Relaxed surfaces of Ba3BiO (Pm-3m)

Miller indices refer to the conventional cell with roughly a = 5.5 Å. A slab's termination, or an adsorbate's site, needn't be the most stable one. Unless it was free, the lattice is the bulk crystal's, which may come from another functional.

A (110) slab (12 Ba, 4 Bi and 4 O atoms), relaxed in r2SCAN+rVV10:
20
Lattice="5.4117 0 0 0 7.6533 0 0 0 31.1065" pbc="T T F"
Ba 2.706 2.149 8.047
Ba 0 7.408 9.532
O 2.706 0.272 9.79
Bi 0 3.65 9.998
Ba 2.706 5.629 11.489
Ba 2.706 1.778 11.852
O 2.706 3.904 13.636
Bi 0 7.616 13.599
Ba 0 3.846 13.664
Ba 2.706 5.843 15.447
Ba 2.706 2.017 15.659
Ba 0 0.02 17.443
O 2.706 0.078 17.47
Bi 0 3.789 17.508
Ba 2.706 5.605 19.255
Ba 2.706 1.802 19.617
Bi 0 7.477 21.108
O 2.706 4.098 21.316
Ba 0 3.581 21.574
Ba 2.706 5.976 23.06

A (211) slab (18 Ba, 6 Bi and 6 O atoms), relaxed in r2SCAN+rVV10:
30
Lattice="7.6533 0 0 0 9.3733 0 0 0 29.0559" pbc="T T F"
Ba 7.548 9.294 7.324
Ba 3.712 2.635 8.972
Bi 7.537 3.063 9.213
O 7.536 7.816 9.17
Ba 1.807 6.253 9.732
Ba 5.604 6.262 9.725
O 3.711 4.567 10.992
Ba 7.537 9.35 11.219
Bi 3.709 9.364 11.367
Ba 1.793 3.188 12.334
Ba 5.632 3.193 12.332
Ba 3.71 6.28 13.299
Bi 7.537 6.243 13.356
O 7.537 1.63 13.502
Ba 5.622 0.002 14.528
Ba 1.796 9.371 14.528
O 3.71 7.744 15.554
Bi 3.711 3.13 15.7
Ba 7.537 3.093 15.757
Ba 1.806 6.181 16.724
Ba 5.619 6.185 16.722
Bi 7.536 0.01 17.688
Ba 3.71 0.024 17.837
O 7.538 4.806 18.064
Ba 1.777 3.111 19.331
Ba 5.634 3.12 19.324
Bi 3.71 6.311 19.843
O 3.709 1.557 19.885
Ba 7.539 6.738 20.083
Ba 3.721 0.08 21.732

A (100) slab (9 Ba, 3 Bi and 3 O atoms), relaxed in r2SCAN+rVV10 with the first 5 atoms held:
15
Lattice="5.4117 0 0 0 5.4117 0 0 0 29.3292" pbc="T T F"
Ba 2.706 0 13.312
Ba 0 2.706 13.312
O 2.706 2.706 13.312
Bi 0 0 16.018
Ba 2.706 2.706 16.018
Ba 2.706 0 7.647
Ba 0 2.706 7.647
O 2.706 2.706 8.027
Bi 0 0 10.564
Ba 2.706 2.706 10.56
Ba 2.706 0 18.753
Ba 0 2.706 18.753
O 2.706 2.706 18.915
Bi 0 0 21.178
Ba 2.706 2.706 21.598

A (210) slab (36 Ba, 12 Bi and 12 O atoms), relaxed in r2SCAN+rVV10 with the first 24 atoms held:
60
Lattice="10.8234 0 0 0 12.1009 0 0 0 30.3211" pbc="T T F"
Bi 0 2.42 12.74
Bi 5.412 2.42 12.74
Ba 2.706 8.471 12.74
Ba 8.118 8.471 12.74
Ba 2.706 0 13.95
Ba 8.118 0 13.95
Ba 0 6.05 13.95
O 2.706 6.05 13.95
Ba 5.412 6.05 13.95
O 8.118 6.05 13.95
Ba 2.706 3.63 15.161
Ba 8.118 3.63 15.161
Bi 0 9.681 15.161
Bi 5.412 9.681 15.161
Ba 0 1.21 16.371
O 2.706 1.21 16.371
Ba 5.412 1.21 16.371
O 8.118 1.21 16.371
Ba 2.706 7.261 16.371
Ba 8.118 7.261 16.371
Bi 0 4.84 17.581
Bi 5.412 4.84 17.581
Ba 2.706 10.891 17.581
Ba 8.118 10.891 17.581
Ba 8.928 2.663 7.028
Ba 1.489 5.346 7.786
Bi 10.616 11.913 8.188
Ba 5.371 4.167 8.631
O 7.781 3.385 9.039
Ba 8.184 9.461 8.986
Ba 2.579 9.633 8.952
O 2.865 3.893 9.147
Ba 2.381 1.509 9.822
Ba 7.975 1.18 10.321
Bi 5.41 7.34 10.491
Bi 0.068 7.392 10.51
Ba 8.374 4.857 11.034
O 2.666 10.782 11.359
Ba 2.702 4.859 11.482
O 8.059 10.777 11.455
Ba 0.005 10.946 11.544
Ba 5.303 10.906 11.491
Ba 8.113 2.402 18.839
Ba 5.417 8.416 18.777
Ba 10.715 8.455 18.83
O 2.647 8.585 18.866
O 8.078 8.579 18.962
Ba 2.962 2.404 19.287
Bi 5.48 11.97 19.811
Bi 10.822 12.021 19.83
Ba 2.563 6.08 20
Ba 7.792 5.752 20.499
O 8.276 3.368 21.174
O 2.37 3.875 21.282
Ba 2.773 9.901 21.335
Ba 7.991 9.728 21.369
Ba 10.782 3.093 21.69
Bi 5.204 7.449 22.133
Ba 6.901 1.915 22.535
Ba 3.517 4.597 23.293

A (210) slab (54 Ba, 18 Bi and 18 O atoms), relaxed in r2SCAN+rVV10 with the first 26 atoms held:
90
Lattice="10.8234 0 0 0 12.1009 0 0 0 37.5816" pbc="T T F"
Ba 0 1.21 16.371
O 2.706 1.21 16.371
Ba 5.412 1.21 16.371
O 8.118 1.21 16.371
Ba 2.706 7.261 16.371
Ba 8.118 7.261 16.371
Bi 0 4.84 17.581
Bi 5.412 4.84 17.581
Ba 2.706 10.891 17.581
Ba 8.118 10.891 17.581
Ba 2.706 2.42 18.791
Ba 8.118 2.42 18.791
Ba 0 8.471 18.791
O 2.706 8.471 18.791
Ba 5.412 8.471 18.791
O 8.118 8.471 18.791
Bi 0 0 20.001
Bi 5.412 0 20.001
Ba 2.706 6.05 20.001
Ba 8.118 6.05 20.001
Ba 0 3.63 21.211
O 2.706 3.63 21.211
Ba 5.412 3.63 21.211
O 8.118 3.63 21.211
Ba 2.706 9.681 21.211
Ba 8.118 9.681 21.211
Ba 8.928 2.644 7.031
Ba 1.494 5.352 7.803
Bi 10.612 11.903 8.215
Ba 5.362 4.127 8.706
O 7.799 3.368 9.044
Ba 8.19 9.451 9.01
Ba 2.562 9.637 8.986
O 2.843 3.899 9.177
Ba 2.355 1.519 9.846
Ba 8.002 1.18 10.353
Bi 5.407 7.336 10.496
Bi 0.081 7.41 10.553
Ba 8.431 4.866 10.991
O 2.663 10.805 11.377
Ba 2.662 4.891 11.514
O 8.05 10.756 11.453
Ba 5.31 10.914 11.475
Ba 10.812 10.929 11.586
Bi 5.374 2.436 12.694
Bi 10.816 2.427 12.785
Ba 2.74 8.502 12.8
Ba 8.082 8.463 12.77
Ba 2.704 0.089 13.87
Ba 5.474 5.96 13.89
O 8.146 6.04 13.955
Ba 10.802 6.042 14.005
O 2.726 6.064 13.985
Ba 8.075 12.069 13.974
Ba 8.121 3.615 15.064
Ba 2.72 3.648 15.19
Bi 0.002 9.699 15.192
Bi 5.406 9.698 15.174
Ba 8.131 1.193 22.391
Bi 5.414 7.243 22.389
Bi 10.817 7.244 22.408
Ba 2.71 1.225 22.518
Ba 2.663 4.872 23.608
O 2.734 10.902 23.627
Ba 5.39 10.9 23.576
O 8.138 10.877 23.597
Ba 8.116 4.751 23.711
Ba 0.063 10.981 23.692
Bi 5.404 2.414 24.797
Ba 8.152 8.439 24.782
Ba 2.67 8.478 24.811
Bi 10.786 2.404 24.888
Ba 5.4 6.012 25.995
Ba 10.722 6.027 26.107
O 2.638 6.185 26.129
Ba 8.073 12.05 26.068
O 8.074 6.136 26.204
Ba 3.019 12.075 26.591
Bi 5.493 9.532 27.029
Bi 10.819 9.605 27.086
Ba 2.59 3.661 27.229
Ba 7.767 3.321 27.736
O 8.255 0.941 28.405
O 2.388 1.473 28.538
Ba 7.974 7.304 28.596
Ba 2.778 7.491 28.572
Ba 10.773 0.713 28.876
Bi 5.2 5.038 29.367
Ba 6.906 11.589 29.779
Ba 3.517 2.197 30.55

A (221) slab (36 Ba, 12 Bi and 12 O atoms), relaxed in r2SCAN+rVV10 with the first 26 atoms held:
60
Lattice="12.1009 0 0 -4.8404 14.5211 0 0 0 26.6234" pbc="T T F"
Ba 0 2.017 11.508
O 6.05 2.017 11.508
Ba -1.21 5.647 11.508
Ba -2.42 9.277 11.508
O 3.63 9.277 11.508
Ba -3.63 12.908 11.508
Ba 8.471 2.824 12.41
Bi 7.261 6.454 12.41
Ba 6.05 10.084 12.41
Bi 4.84 13.714 12.41
Ba 6.05 0 13.312
O -1.21 3.63 13.312
Ba 4.84 3.63 13.312
Ba 3.63 7.261 13.312
O -3.63 10.891 13.312
Ba 2.42 10.891 13.312
Bi 2.42 0.807 14.214
Ba 1.21 4.437 14.214
Bi 0 8.067 14.214
Ba -1.21 11.698 14.214
Ba 10.891 1.613 15.116
O 3.63 5.244 15.116
Ba 9.681 5.244 15.116
Ba 8.471 8.874 15.116
O 1.21 12.504 15.116
Ba 7.261 12.504 15.116
Ba 0.42 5.49 8.054
Ba -2.097 12.736 8.06
Ba 9.066 7.237 8.183
Ba 6.371 14.485 8.188
O 4.228 13.536 8.441
Bi 9.755 3.307 9.01
Bi 7.389 10.432 9.01
Ba 3.917 11.386 9.295
Ba 7.377 0.357 9.441
Ba 6.181 3.954 9.548
O -0.931 7.215 9.522
O -3.331 14.411 9.509
Ba 4.841 7.731 9.637
Ba 3.509 1.291 10.328
Ba 1.085 8.662 10.317
Bi 0.055 12.145 10.744
Bi 2.513 4.855 10.754
Bi 7.195 2.429 15.877
Bi 4.747 9.632 15.87
Ba 6.09 6.179 16.294
Ba 3.617 13.545 16.285
Ba 1.166 10.552 16.999
O 8.551 6.318 17.126
Ba 2.357 6.72 17.085
O 6.073 13.545 17.077
Ba 3.556 3.113 17.164
Ba -0.273 14.02 17.34
Bi -0.087 4.042 17.608
Bi -2.516 11.191 17.618
O 3.02 1.027 18.181
Ba 0.743 0.479 18.419
Ba -1.925 7.643 18.46
Ba 6.039 11.467 18.533
Ba 8.565 4.128 18.594
